Relaxed structures: Imm2 SrSi6N8(100) on Fm-3m CaO(100)

1 cell of SrSi6N8(100) on 4 of CaO(100), with [001] along [001]; the film is strained by +3.4% and −0.3% in the plane and −0.8% along its normal. The learned potential PET-MAD placed the film on the substrate, for up to three pairs of terminations. DFT then relaxed up to 6 Å on each side of the interface, with the rest of the substrate held and the rest of the film rigid, and the same atoms of each slab alone.

The interface (32 Ca, 40 N, 32 O, 30 Si and 5 Sr atoms), relaxed in r2SCAN+rVV10:
139
Lattice="3.3892 3.3892 0 -6.7783 6.7783 0 0 0 51.84" pbc="T T F"
O -0.001 3.386 6.721
Ca -1.694 5.081 6.69
Ca 1.696 5.081 6.69
O -3.39 6.775 6.721
O -0.001 6.775 6.721
Ca -5.083 8.47 6.69
Ca -1.694 8.47 6.69
O -3.39 10.165 6.721
O 1.694 1.694 9.066
Ca -3.388 3.388 9.056
Ca 0.001 3.388 9.056
O -1.695 5.084 9.066
O 1.694 5.084 9.066
Ca -6.778 6.777 9.056
Ca -3.389 6.777 9.056
O -1.695 8.473 9.066
O 0 0 11.447
Ca -1.695 1.695 11.447
Ca 1.695 1.695 11.447
O -3.389 3.389 11.447
O 0 3.389 11.447
Ca -5.084 5.084 11.447
Ca -1.695 5.084 11.447
O -3.389 6.778 11.447
Ca 0 0 13.844
O -1.695 1.695 13.844
O 1.695 1.695 13.844
Ca -3.389 3.389 13.844
Ca 0 3.389 13.844
O -5.084 5.084 13.844
O -1.695 5.084 13.844
Ca -3.389 6.778 13.844
O 0 0 16.241
Ca -1.695 1.695 16.241
Ca 1.695 1.695 16.241
O -3.389 3.389 16.241
O 0 3.389 16.241
Ca -5.084 5.084 16.241
Ca -1.695 5.084 16.241
O -3.389 6.778 16.241
Ca 0 0 18.637
O -1.695 1.695 18.637
O 1.695 1.695 18.637
Ca -3.389 3.389 18.637
Ca 0 3.389 18.637
O -5.084 5.084 18.637
O -1.695 5.084 18.637
Ca -3.389 6.778 18.637
Ca 1.681 1.706 20.954
O 3.372 3.405 21.011
Ca -5.073 5.094 21.006
Ca -1.683 5.07 20.953
O -3.38 6.787 20.953
O 0.016 6.761 21.009
O -0.004 3.386 21.185
Ca 1.691 5.081 21.181
O -5.055 5.111 23.169
Ca -3.351 6.815 23.314
O 1.685 5.075 23.444
Ca -0.013 3.376 23.687
Ca -0.078 6.8 23.833
Ca -3.368 10.089 23.83
O 1.72 1.743 24.288
O -1.644 5.109 24.292
N -3.327 6.842 25.484
Si -2.519 5.427 25.809
Si -4.743 7.648 25.806
N -3.342 3.978 25.997
N -6.191 6.824 25.994
N -1.67 5.716 27.333
Si -1.033 7.36 27.299
N -4.456 8.499 27.329
Si -2.811 9.134 27.297
Sr -0.114 3.285 27.824
N -3.449 4.036 28.808
N -6.138 6.719 28.805
Si -2.491 5.489 28.892
Si -4.686 7.68 28.887
N 1.655 5.049 28.986
N -3.35 6.825 29.477
Si 2.591 3.785 29.667
Si 0.395 5.988 29.671
N 1.631 2.329 29.843
N -1.062 5.029 29.847
N -0.197 0.783 31.269
Si 0.64 2.3 31.268
N -2.599 3.194 31.271
Si -1.082 4.039 31.272
Sr -1.877 8.324 31.265
N 1.644 2.323 32.693
N -1.064 5.032 32.702
Si 2.565 3.804 32.871
Si 0.415 5.954 32.868
N -3.402 6.77 32.893
N 1.683 5.072 33.547
Si -2.523 5.499 33.569
Si -4.669 7.652 33.573
N -3.44 4.016 33.743
N -6.147 6.729 33.744
Sr -0.182 3.24 35.165
N -1.891 5.867 35.169
Si -1.054 7.384 35.169
N -4.294 8.278 35.172
Si -2.776 9.123 35.173
N -3.44 4.018 36.594
N -6.148 6.727 36.603
N 1.682 5.075 36.794
Si -2.519 5.498 36.771
Si -4.669 7.649 36.768
N -3.4 6.766 37.448
Si 2.561 3.805 37.47
Si 0.415 5.958 37.473
N 1.644 2.322 37.644
N -1.063 5.034 37.644
N -0.197 0.783 39.07
Si 0.64 2.3 39.069
N -2.599 3.194 39.072
Si -1.082 4.039 39.073
Sr -1.877 8.324 39.066
N 1.629 2.329 40.5
N -1.054 5.021 40.506
Si 2.582 3.788 40.664
Si 0.403 5.976 40.666
N -3.378 6.788 40.746
N 1.649 5.036 41.37
Si -2.504 5.499 41.385
Si -4.669 7.661 41.382
N -3.434 4.026 41.534
N -6.143 6.73 41.528
Sr -0.173 3.209 42.66
N -1.791 5.837 42.985
N -4.337 8.378 42.98
Si -0.967 7.378 43.061
Si -2.799 9.207 43.06
N -3.275 3.979 44.369
Si -2.778 5.536 44.377
N -6.198 6.906 44.363
Si -4.636 7.387 44.371
N -3.291 6.883 45.155

The strained slab of Imm2 SrSi6N8(100) alone (40 N, 30 Si and 5 Sr atoms), relaxed in r2SCAN+rVV10:
75
Lattice="3.3892 3.3892 0 -6.7783 6.7783 0 0 0 33.6" pbc="T T F"
N -3.319 6.846 6.796
N -3.261 3.963 7.628
Si -2.787 5.529 7.601
N -6.204 6.899 7.622
Si -4.64 7.378 7.597
Si -0.981 7.392 8.911
Si -2.779 9.185 8.908
N -1.815 5.86 9.001
N -4.311 8.35 8.996
Sr -0.191 3.22 9.273
N -3.447 4.039 10.45
N -6.136 6.72 10.447
N 1.658 5.052 10.593
Si -2.511 5.507 10.597
Si -4.668 7.66 10.592
Si 2.585 3.793 11.294
Si 0.404 5.983 11.298
N -3.383 6.792 11.258
N 1.625 2.338 11.463
N -1.053 5.024 11.468
N -0.194 0.787 12.898
Si 0.644 2.304 12.898
N -2.596 3.198 12.9
Si -1.078 4.043 12.902
Sr -1.874 8.328 12.894
N 1.647 2.327 14.323
N -1.061 5.036 14.331
Si 2.568 3.807 14.5
Si 0.418 5.958 14.497
N -3.398 6.774 14.522
N 1.687 5.075 15.177
Si -2.52 5.503 15.198
Si -4.666 7.656 15.202
N -3.437 4.02 15.373
N -6.144 6.732 15.373
Sr -0.179 3.244 16.795
N -1.888 5.871 16.799
Si -1.051 7.388 16.798
N -4.291 8.281 16.801
Si -2.773 9.127 16.802
N -3.437 4.021 18.223
N -6.145 6.731 18.232
N 1.685 5.079 18.423
Si -2.516 5.502 18.401
Si -4.666 7.652 18.398
Si 2.564 3.808 19.099
Si 0.418 5.962 19.103
N -3.397 6.77 19.077
N 1.647 2.325 19.273
N -1.06 5.038 19.273
N -0.194 0.787 20.699
Si 0.644 2.304 20.699
N -2.596 3.198 20.701
Si -1.078 4.043 20.703
Sr -1.874 8.328 20.695
N 1.632 2.333 22.13
N -1.051 5.025 22.135
Si 2.585 3.792 22.293
Si 0.406 5.98 22.295
N -3.375 6.792 22.375
N 1.652 5.039 23
Si -2.501 5.502 23.014
Si -4.666 7.665 23.011
N -3.431 4.029 23.163
N -6.14 6.733 23.157
Sr -0.17 3.212 24.289
N -1.788 5.84 24.614
N -4.333 8.382 24.609
Si -0.964 7.382 24.69
Si -2.796 9.21 24.69
N -3.271 3.983 25.999
Si -2.775 5.54 26.006
N -6.195 6.91 25.993
Si -4.633 7.391 26
N -3.288 6.887 26.784
